Relaxed surfaces of Ni7Pt4 (P-1)

Miller indices refer to the conventional cell with roughly a = 4.5 Å, b = 4.6 Å, c = 7.0 Å, alpha = 96.3°, beta = 90.2°, gamma = 99.2°. A slab's termination, or an adsorbate's site, needn't be the most stable one. Unless it was free, the lattice is the bulk crystal's, which may come from another functional.

A (01-3) slab (28 Ni and 16 Pt atoms, net moment 27.2 μB), relaxed in RPBE:
44
Lattice="4.5411 0 0 2.2497 14.6677 0 0 0 20.7954" pbc="T T F"
Pt 1.548 2.689 7.132
Pt 1.552 5.368 7.131
Pt 6.047 10.661 7.108
Pt 5.987 13.394 7.122
Ni 1.519 0.045 7.171
Ni 3.773 1.359 7.213
Ni 3.802 4.03 7.248
Ni 3.764 6.716 7.232
Ni 1.524 8.013 7.209
Ni 3.736 9.324 7.216
Ni 3.765 11.985 7.18
Ni 3.048 0.024 9.344
Pt 0.772 1.349 9.314
Ni 3.026 2.717 9.33
Ni 0.743 4.013 9.332
Ni 3.003 5.306 9.346
Pt 5.281 6.665 9.318
Ni 3.004 7.99 9.32
Pt 5.231 9.366 9.312
Ni 3.013 10.688 9.316
Ni 5.284 11.997 9.314
Pt 3.077 13.324 9.296
Ni 4.538 13.374 11.45
Ni 0.007 0 11.464
Ni 2.266 1.296 11.465
Pt 4.52 2.664 11.481
Ni 2.243 3.989 11.451
Pt 4.464 5.357 11.5
Ni 2.258 6.684 11.481
Ni 4.529 7.993 11.479
Pt 2.31 9.314 11.483
Ni 4.537 10.69 11.475
Pt 2.261 12.015 11.477
Ni 3.74 14.65 13.547
Ni 1.518 2.653 13.582
Ni 3.773 3.968 13.625
Ni 3.777 6.695 13.615
Ni 3.806 9.356 13.579
Ni 6.017 10.668 13.586
Ni 3.778 11.965 13.563
Pt 3.744 1.323 13.663
Pt 1.554 5.286 13.673
Pt 1.494 8.019 13.688
Pt 5.99 13.313 13.664

A (01-3) slab with O added as an adsorbate (56 Ni, 1 O and 32 Pt atoms, net moment 54.5 μB), relaxed in RPBE with the first 44 atoms held:
89
Lattice="9.0823 0 0 2.2497 14.6677 0 0 0 20.7954" pbc="T T F"
Ni 1.519 0.045 5.921
Ni 6.06 0.045 5.921
Pt 1.548 2.689 5.882
Pt 6.089 2.689 5.882
Pt 1.552 5.368 5.881
Pt 6.093 5.368 5.881
Pt 6.047 10.661 5.858
Pt 10.589 10.661 5.858
Ni 3.765 11.985 5.93
Ni 8.306 11.985 5.93
Pt 5.987 13.394 5.872
Pt 10.528 13.394 5.872
Ni 3.773 1.359 5.963
Ni 8.314 1.359 5.963
Ni 3.802 4.03 5.998
Ni 8.343 4.03 5.998
Ni 3.764 6.716 5.982
Ni 8.305 6.716 5.982
Ni 1.524 8.013 5.959
Ni 6.065 8.013 5.959
Ni 3.736 9.324 5.966
Ni 8.277 9.324 5.966
Pt 3.077 13.324 8.046
Pt 7.618 13.324 8.046
Ni 3.048 0.024 8.094
Ni 7.589 0.024 8.094
Pt 0.772 1.349 8.064
Pt 5.313 1.349 8.064
Ni 3.026 2.717 8.08
Ni 7.567 2.717 8.08
Ni 0.743 4.013 8.082
Ni 5.285 4.013 8.082
Ni 3.003 5.306 8.096
Ni 7.544 5.306 8.096
Pt 5.281 6.665 8.068
Pt 9.822 6.665 8.068
Ni 3.004 7.99 8.07
Ni 7.545 7.99 8.07
Pt 5.231 9.366 8.062
Pt 9.772 9.366 8.062
Ni 3.013 10.688 8.066
Ni 7.554 10.688 8.066
Ni 5.284 11.997 8.064
Ni 9.825 11.997 8.064
Ni 0.008 0.004 10.209
Ni 4.543 -0.001 10.207
Ni 2.265 1.292 10.212
Ni 6.809 1.299 10.212
Pt 4.52 2.661 10.229
Pt 9.062 2.666 10.226
Ni 2.245 3.985 10.195
Ni 6.784 3.989 10.197
Pt 4.464 5.354 10.246
Pt 9.007 5.355 10.246
Ni 2.263 6.679 10.222
Ni 6.796 6.68 10.224
Ni 4.523 7.997 10.245
Ni 9.067 7.991 10.219
Pt 2.317 9.313 10.238
Pt 6.85 9.312 10.227
Ni 4.533 10.688 10.234
Pt 2.265 12.01 10.233
Pt 6.803 12.012 10.221
Ni 4.53 13.359 10.214
Ni 9.077 13.373 10.188
Ni 9.093 10.684 10.254
Ni 6.019 0.011 12.294
Ni 1.514 2.648 12.33
Ni 6.052 2.66 12.333
Ni 8.35 9.35 12.323
Ni 6.103 10.664 12.332
Ni 8.325 11.966 12.307
Ni 3.74 14.653 12.29
Pt 3.74 1.329 12.413
Pt 8.283 1.354 12.417
Ni 3.772 3.958 12.374
Ni 8.31 3.97 12.374
Pt 1.554 5.254 12.421
Pt 6.087 5.277 12.423
Ni 3.775 6.686 12.358
Ni 8.299 6.669 12.364
Pt 1.45 7.948 12.409
Pt 6.042 8.005 12.426
Ni 3.805 9.31 12.444
Ni 10.557 10.667 12.43
Ni 3.79 12.009 12.421
Pt 6.003 13.324 12.402
Pt 10.486 13.373 12.385
O 3.038 10.665 13.441

A (01-3) slab with O added as an adsorbate (56 Ni, 1 O and 32 Pt atoms, net moment 54.6 μB), relaxed in RPBE with the first 44 atoms held:
89
Lattice="9.0823 0 0 2.2497 14.6677 0 0 0 20.7954" pbc="T T F"
Ni 1.519 0.045 5.921
Ni 6.06 0.045 5.921
Pt 1.548 2.689 5.882
Pt 6.089 2.689 5.882
Pt 1.552 5.368 5.881
Pt 6.093 5.368 5.881
Pt 6.047 10.661 5.858
Pt 10.589 10.661 5.858
Ni 3.765 11.985 5.93
Ni 8.306 11.985 5.93
Pt 5.987 13.394 5.872
Pt 10.528 13.394 5.872
Ni 3.773 1.359 5.963
Ni 8.314 1.359 5.963
Ni 3.802 4.03 5.998
Ni 8.343 4.03 5.998
Ni 3.764 6.716 5.982
Ni 8.305 6.716 5.982
Ni 1.524 8.013 5.959
Ni 6.065 8.013 5.959
Ni 3.736 9.324 5.966
Ni 8.277 9.324 5.966
Pt 3.077 13.324 8.046
Pt 7.618 13.324 8.046
Ni 3.048 0.024 8.094
Ni 7.589 0.024 8.094
Pt 0.772 1.349 8.064
Pt 5.313 1.349 8.064
Ni 3.026 2.717 8.08
Ni 7.567 2.717 8.08
Ni 0.743 4.013 8.082
Ni 5.285 4.013 8.082
Ni 3.003 5.306 8.096
Ni 7.544 5.306 8.096
Pt 5.281 6.665 8.068
Pt 9.822 6.665 8.068
Ni 3.004 7.99 8.07
Ni 7.545 7.99 8.07
Pt 5.231 9.366 8.062
Pt 9.772 9.366 8.062
Ni 3.013 10.688 8.066
Ni 7.554 10.688 8.066
Ni 5.284 11.997 8.064
Ni 9.825 11.997 8.064
Ni 0.007 -0.001 10.21
Ni 4.549 0.008 10.204
Ni 2.267 1.296 10.214
Ni 6.81 1.299 10.209
Pt 4.52 2.67 10.227
Pt 9.064 2.661 10.229
Ni 2.244 3.99 10.199
Ni 6.787 3.985 10.194
Pt 4.464 5.36 10.247
Pt 9.008 5.352 10.244
Ni 2.258 6.684 10.227
Ni 6.802 6.677 10.215
Ni 4.525 7.993 10.237
Ni 9.066 7.993 10.227
Pt 2.321 9.316 10.245
Pt 6.841 9.318 10.238
Ni 4.532 10.698 10.193
Ni 9.072 10.69 10.215
Pt 2.269 12.013 10.237
Pt 6.795 12.009 10.23
Ni 4.535 13.372 10.206
Ni 9.078 13.372 10.197
Ni 6.032 0.004 12.294
Ni 6.058 2.649 12.332
Ni 1.512 2.66 12.334
Ni 8.331 9.346 12.33
Ni 10.476 10.667 12.314
Ni 8.307 11.967 12.308
Ni 3.732 14.662 12.295
Pt 8.282 1.332 12.413
Pt 3.737 1.357 12.417
Ni 3.771 3.972 12.375
Ni 8.316 3.962 12.374
Pt 1.547 5.278 12.423
Pt 6.091 5.254 12.421
Ni 3.765 6.687 12.36
Ni 8.321 6.665 12.368
Pt 6.063 7.949 12.412
Pt 1.471 8.004 12.43
Ni 3.764 9.32 12.44
Ni 6.026 10.667 12.404
Ni 3.733 12.001 12.418
Pt 10.51 13.329 12.408
Pt 6.014 13.376 12.386
O 4.502 10.681 13.46

A (01-3) slab (35 Ni and 20 Pt atoms, net moment 38 μB), relaxed in r2SCAN:
55
Lattice="4.4673 0 0 2.2442 14.4603 0 0 0 22.8328" pbc="T T F"
Pt 1.556 2.654 7.123
Pt 1.567 5.309 7.112
Pt 6.002 10.511 7.117
Ni 3.748 11.848 7.148
Pt 5.938 13.214 7.106
Ni 1.505 0.046 7.166
Ni 3.741 1.339 7.181
Ni 3.779 3.974 7.191
Ni 3.751 6.64 7.196
Ni 1.549 7.908 7.215
Ni 3.731 9.197 7.184
Pt 0.783 1.313 9.279
Ni 2.988 2.684 9.263
Ni 0.745 3.946 9.265
Ni 2.97 5.221 9.271
Pt 5.229 6.579 9.273
Ni 2.985 7.894 9.293
Pt 5.164 9.247 9.281
Ni 2.984 10.552 9.273
Ni 5.249 11.814 9.291
Pt 3.073 13.126 9.272
Ni 5.253 14.458 9.314
Ni 0 0 11.416
Ni 2.223 1.274 11.433
Pt 4.433 2.616 11.391
Ni 2.218 3.932 11.399
Pt 4.401 5.265 11.384
Ni 2.233 6.592 11.445
Ni 4.478 7.868 11.388
Pt 2.31 9.195 11.448
Ni 4.493 10.529 11.434
Pt 2.279 11.844 11.441
Ni 4.489 13.186 11.4
Ni 1.458 0.002 13.518
Ni 1.462 2.646 13.542
Ni 3.727 6.566 13.54
Pt 3.638 1.335 13.561
Ni 3.727 3.909 13.56
Pt 1.547 5.213 13.552
Pt 1.482 7.882 13.56
Ni 3.742 9.24 13.562
Ni 5.967 10.515 13.567
Ni 3.724 11.776 13.57
Pt 5.929 13.147 13.554
Ni 2.981 5.263 15.649
Ni 5.163 6.552 15.618
Ni 2.961 7.821 15.636
Ni 2.933 10.487 15.642
Pt 0.774 1.246 15.727
Ni 2.964 2.612 15.685
Pt 0.71 3.95 15.716
Pt 5.144 9.151 15.72
Pt 5.156 11.806 15.709
Ni 2.971 13.121 15.651
Ni 5.207 14.414 15.667

A (1-20) slab (35 Ni and 20 Pt atoms, net moment 38.3 μB), relaxed in r2SCAN:
55
Lattice="6.9279 0 0 0.4883 9.3239 0 0 0 22.8712" pbc="T T F"
Pt 2.42 2.981 7.133
Pt 4.432 4.77 7.136
Pt 1.459 8.104 7.136
Pt 5.899 8.983 7.138
Ni 2.938 0.499 7.17
Ni 0.46 1.374 7.242
Ni 4.941 2.241 7.179
Ni 6.904 3.898 7.229
Ni 1.958 5.605 7.198
Ni 6.42 6.451 7.162
Ni 3.935 7.285 7.196
Ni 6.927 0.01 9.302
Pt 4.461 0.915 9.282
Ni 1.953 1.691 9.287
Ni 6.445 2.547 9.283
Ni 3.961 3.403 9.305
Pt 1.478 4.222 9.316
Pt 5.942 5.121 9.288
Ni 3.47 5.92 9.265
Ni 0.971 6.808 9.337
Ni 5.466 7.667 9.295
Pt 2.95 8.416 9.302
Pt 1.482 0.309 11.431
Pt 5.95 1.174 11.44
Ni 3.485 2.005 11.405
Ni 5.454 3.737 11.447
Ni 0.496 5.403 11.436
Pt 4.942 6.329 11.411
Ni 2.467 7.069 11.424
Ni 6.945 7.934 11.393
Ni 0.976 2.873 11.478
Pt 2.979 4.478 11.46
Ni 4.436 8.801 11.466
Ni 6.95 3.999 13.535
Pt 2.971 0.567 13.59
Ni 0.505 1.473 13.569
Pt 4.971 2.39 13.569
Ni 2.455 3.139 13.576
Ni 4.451 4.887 13.606
Pt 1.978 5.685 13.583
Pt 6.442 6.584 13.555
Ni 3.959 7.404 13.566
Ni 1.476 8.259 13.588
Ni 5.967 9.116 13.585
Ni 0.044 0.108 15.629
Ni 1.016 6.908 15.642
Ni 4.494 0.983 15.701
Pt 2.021 1.823 15.733
Pt 6.462 2.702 15.735
Ni 3.986 3.521 15.675
Ni 1.501 4.356 15.71
Ni 5.963 5.201 15.673
Pt 3.489 6.036 15.736
Pt 5.501 7.825 15.738
Ni 2.98 8.566 15.692

A (112) slab (35 Ni and 20 Pt atoms, net moment 38.2 μB), relaxed in r2SCAN:
55
Lattice="6.8897 0 0 -0.6364 9.4072 0 0 0 22.8504" pbc="T T F"
Pt 0.089 0.056 7.125
Pt 4.933 1.717 7.13
Ni 3.87 8.571 7.127
Ni 2.534 0.902 7.209
Ni 2.966 3.42 7.24
Ni 5.393 4.299 7.199
Pt 0.976 5.106 7.153
Ni 3.439 5.966 7.196
Pt 5.829 6.825 7.162
Ni 1.454 7.722 7.184
Ni 0.554 2.59 7.264
Ni 0.507 6.618 9.243
Pt 3.003 7.501 9.226
Ni 4.092 0.622 9.342
Ni 6.498 1.457 9.304
Ni 2.021 2.328 9.325
Pt 4.505 3.147 9.296
Ni 0.055 3.994 9.304
Ni 4.96 5.729 9.29
Ni 5.424 8.349 9.276
Pt 0.983 9.195 9.291
Pt 2.458 4.843 9.351
Ni 5.522 0.328 11.403
Ni 3.56 2.008 11.434
Ni 4.008 4.597 11.377
Pt 6.504 5.505 11.367
Ni 2.026 6.341 11.416
Pt 4.493 7.192 11.386
Ni 0.064 8.022 11.447
Ni 2.474 8.878 11.425
Pt 1.092 1.158 11.464
Pt 5.971 2.844 11.484
Ni 1.578 3.753 11.474
Pt 3.127 3.506 13.499
Ni 5.531 4.356 13.547
Ni 3.565 6.022 13.526
Ni 5.977 6.892 13.546
Ni 1.494 7.728 13.508
Ni 0.161 0.001 13.574
Pt 2.582 0.849 13.625
Ni 5.078 1.732 13.608
Ni 0.625 2.621 13.561
Pt 1.081 5.203 13.554
Pt 3.966 8.561 13.559
Ni 2.619 4.93 15.61
Ni 5.032 5.759 15.587
Ni 3.051 7.447 15.642
Ni 4.131 0.628 15.666
Pt 6.646 1.524 15.688
Ni 2.146 2.383 15.655
Pt 4.609 3.243 15.697
Ni 0.192 4.05 15.651
Pt 0.652 6.632 15.721
Pt 5.497 8.293 15.725
Ni 1.079 9.186 15.723

A (20-1) slab (35 Ni and 20 Pt atoms, net moment 38.5 μB), relaxed in r2SCAN:
55
Lattice="4.5596 0 0 -2.2701 14.3878 0 0 0 22.795" pbc="T T F"
Pt 3.037 5.15 7.116
Ni 3.081 0.031 7.231
Ni 3.114 2.538 7.244
Ni 0.772 3.877 7.194
Pt 0.775 6.52 7.174
Ni 3.05 7.848 7.223
Pt 0.765 9.166 7.22
Pt -1.515 10.548 7.219
Ni 0.745 11.778 7.214
Ni -1.464 13.097 7.212
Ni 0.741 1.261 7.251
Ni -0.75 6.53 9.22
Ni 3.825 1.278 9.331
Pt 1.547 2.581 9.328
Ni 1.523 5.19 9.255
Ni 1.589 7.85 9.251
Ni -0.785 9.13 9.273
Ni 1.551 10.428 9.314
Ni -0.719 11.745 9.306
Pt 1.542 13.029 9.256
Pt -0.728 14.361 9.316
Pt 3.837 3.915 9.367
Pt 2.312 6.476 11.301
Ni 2.362 1.279 11.397
Ni -0.013 2.557 11.398
Ni 2.312 3.881 11.402
Ni 0.067 5.207 11.392
Pt 0.033 7.805 11.353
Ni 2.319 9.112 11.398
Pt 0.046 10.418 11.442
Ni 0.011 13.016 11.403
Ni -2.233 14.342 11.393
Pt 2.326 11.748 11.494
Pt 0.801 14.309 13.428
Pt 0.802 1.254 13.467
Ni 3.083 2.558 13.464
Pt 0.807 3.862 13.479
Pt 3.096 5.195 13.539
Ni 0.797 6.478 13.489
Ni 3.087 7.796 13.481
Ni 0.863 9.093 13.522
Ni -1.511 10.374 13.544
Ni -1.445 13.034 13.54
Ni 0.828 11.693 13.575
Ni 1.608 2.574 15.544
Ni 3.794 1.297 15.551
Ni 3.827 3.805 15.564
Ni 1.543 5.126 15.583
Ni -0.666 6.446 15.581
Pt 1.593 7.676 15.576
Pt -0.687 9.057 15.575
Ni 1.588 10.376 15.572
Pt -0.697 11.703 15.621
Ni -0.694 14.347 15.601
Pt 1.602 13.074 15.679

A (01-2) slab (56 Ni and 32 Pt atoms, net moment 59.9 μB), relaxed in r2SCAN:
88
Lattice="4.4673 0 0 -1.4833 21.4429 0 0 0 25.7707" pbc="T T F"
Ni -1.407 21.307 7.287
Ni 0.746 20.045 7.529
Ni 3.717 9.235 7.605
Pt 1.533 8.079 7.708
Pt 3.024 18.814 7.66
Ni 3.745 6.791 7.996
Ni 0.78 17.545 7.997
Pt 1.53 5.51 8.153
Pt 3.024 16.249 8.178
Ni 3.733 4.277 8.447
Ni 0.748 15.03 8.492
Ni 1.526 3.04 8.683
Ni 2.977 13.761 8.721
Pt 3.717 1.773 8.772
Pt 0.703 12.533 8.911
Ni 1.51 0.494 9.105
Ni 2.984 11.191 9.197
Pt 0.758 9.939 9.418
Pt 2.23 20.618 9.481
Ni 2.938 8.531 9.783
Ni -0.029 19.239 9.771
Ni 0.719 7.263 10.019
Ni 2.215 17.983 10.026
Ni 2.954 6.009 10.263
Ni -0.008 16.743 10.277
Pt 0.743 4.667 10.532
Pt 2.26 15.402 10.569
Ni 2.975 3.385 10.794
Ni 0.021 14.126 10.857
Pt 0.79 2.07 11.015
Pt 2.3 12.801 11.065
Ni 2.971 0.803 11.297
Ni 0.003 11.526 11.329
Ni 2.221 10.281 11.579
Ni -0.75 21.007 11.555
Pt -0.062 8.999 11.798
Pt 1.415 19.712 11.821
Ni 2.207 7.69 12.081
Ni -0.769 18.405 12.095
Pt -0.034 6.399 12.332
Pt 1.452 17.118 12.366
Ni 2.212 5.08 12.63
Ni -0.756 15.807 12.677
Ni -0.028 3.821 12.858
Ni 1.495 14.553 12.913
Ni 2.223 2.567 13.093
Ni -0.746 13.294 13.141
Pt 0.015 1.256 13.405
Pt 1.501 11.975 13.438
Ni 3.727 10.684 13.69
Ni 0.753 21.412 13.676
Pt 3.036 20.105 13.95
Pt 1.529 9.376 13.972
Ni 3.714 8.093 14.192
Ni 0.733 18.81 14.216
Ni 1.464 6.848 14.441
Ni 2.963 17.571 14.474
Pt 3.634 5.573 14.706
Pt 0.677 16.304 14.755
Ni 1.446 4.248 14.914
Ni 2.959 14.99 14.977
Pt 3.675 2.972 15.202
Pt 0.724 13.707 15.238
Ni 1.474 1.631 15.493
Ni 2.98 12.365 15.508
Ni 3.719 0.391 15.744
Ni 0.748 11.111 15.752
Ni 2.996 9.843 15.987
Ni 0.013 20.578 16
Pt 2.221 19.199 16.29
Pt 0.708 8.436 16.353
Ni 2.95 7.183 16.573
Ni -0.043 17.88 16.666
Pt 0.764 5.841 16.86
Ni 2.957 4.613 17.05
Pt 2.217 16.601 16.999
Ni -0.059 15.334 17.088
Ni 0.719 3.344 17.279
Ni 2.202 14.097 17.324
Pt 2.91 2.125 17.592
Pt -0.063 12.864 17.618
Ni 0.687 0.829 17.773
Ni 2.189 11.583 17.775
Pt -0.066 10.295 18.062
Pt 1.427 21.003 18.111
Ni 2.217 9.139 18.166
Ni -0.762 19.772 18.242
Ni 1.391 18.51 18.483
